Relaxed crystal structures

LaGeAsO6 (P312), relaxed in r2SCAN:
{"group": "P312", "cell": {"a": 4.935, "c": 5.249}, "sites": [["La", "1a", 0, 0, 0], ["Ge", "1d", "1/3", "2/3", 0.5], ["As", "1f", "2/3", "1/3", 0.5], ["O", "6l", 0.3841, 0.0081, 0.3005]]}

NiAs2O6 (P-31m), relaxed in r2SCAN:
{"group": "P-31m", "cell": {"a": 4.773, "c": 4.428}, "sites": [["Ni", "1a", 0, 0, 0], ["As", "2d", "1/3", "2/3", 0.5], ["O", "6k", 0.3614, 0, 0.2727]]}

CeGeAsO6 (P312), relaxed in r2SCAN:
{"group": "P312", "cell": {"a": 4.927, "c": 5.186}, "sites": [["Ce", "1a", 0, 0, 0], ["Ge", "1d", "1/3", "2/3", 0.5], ["As", "1f", "2/3", "1/3", 0.5], ["O", "6l", 0.3823, 0.0081, 0.2985]]}

GaSiAsO6 (P312), relaxed in r2SCAN:
{"group": "P312", "cell": {"a": 4.662, "c": 4.274}, "sites": [["Ga", "1a", 0, 0, 0], ["Si", "1d", "1/3", "2/3", 0.5], ["As", "1f", "2/3", "1/3", 0.5], ["O", "6l", 0.3517, -0.0071, 0.2704]]}

BiSiAsO6 (P312), relaxed in r2SCAN:
{"group": "P312", "cell": {"a": 4.815, "c": 5.042}, "sites": [["Bi", "1a", 0, 0, 0], ["Si", "1d", "1/3", "2/3", 0.5], ["As", "1f", "2/3", "1/3", 0.5], ["O", "6l", 0.3782, -0.0066, 0.3004]]}

LaSiAsO6 (P312), relaxed in r2SCAN:
{"group": "P312", "cell": {"a": 4.81, "c": 5.249}, "sites": [["La", "1a", 0, 0, 0], ["Si", "1d", "1/3", "2/3", 0.5], ["As", "1f", "2/3", "1/3", 0.5], ["O", "6l", 0.3799, -0.0065, 0.3062]]}

InSiAsO6 (P-31c), relaxed in r2SCAN:
{"group": "P-31c", "cell": {"a": 4.746, "c": 9.187}, "sites": [["In", "2b", 0, 0, 0], ["Si", "2c", "1/3", "2/3", 0.25], ["As", "2d", "2/3", "1/3", 0.25], ["O", "12i", 0.3658, -0.0069, 0.1421]]}

InSiAsO6 (C2), relaxed in r2SCAN:
{"group": "C2", "cell": {"a": 10.115, "b": 9.201, "c": 5.341, "beta": 108.42}, "sites": [["In", "2a", 0, 0.895, 0], ["In", "2b", 0, 0.1252, 0.5], ["Si", "4c", 0.2889, 0.1041, 1.0071], ["As", "4c", 0.2947, 0.9303, 0.5132], ["O", "4c", 0.1215, 0.0796, 0.899], ["O", "4c", 0.1194, 0.9422, 0.4077], ["O", "4c", 0.342, 0.2665, 0.0452], ["O", "4c", 0.3492, 0.761, 0.5676], ["O", "4c", 0.3591, 0.0274, 0.7944], ["O", "4c", 0.3572, 1.0104, 0.2862]]}
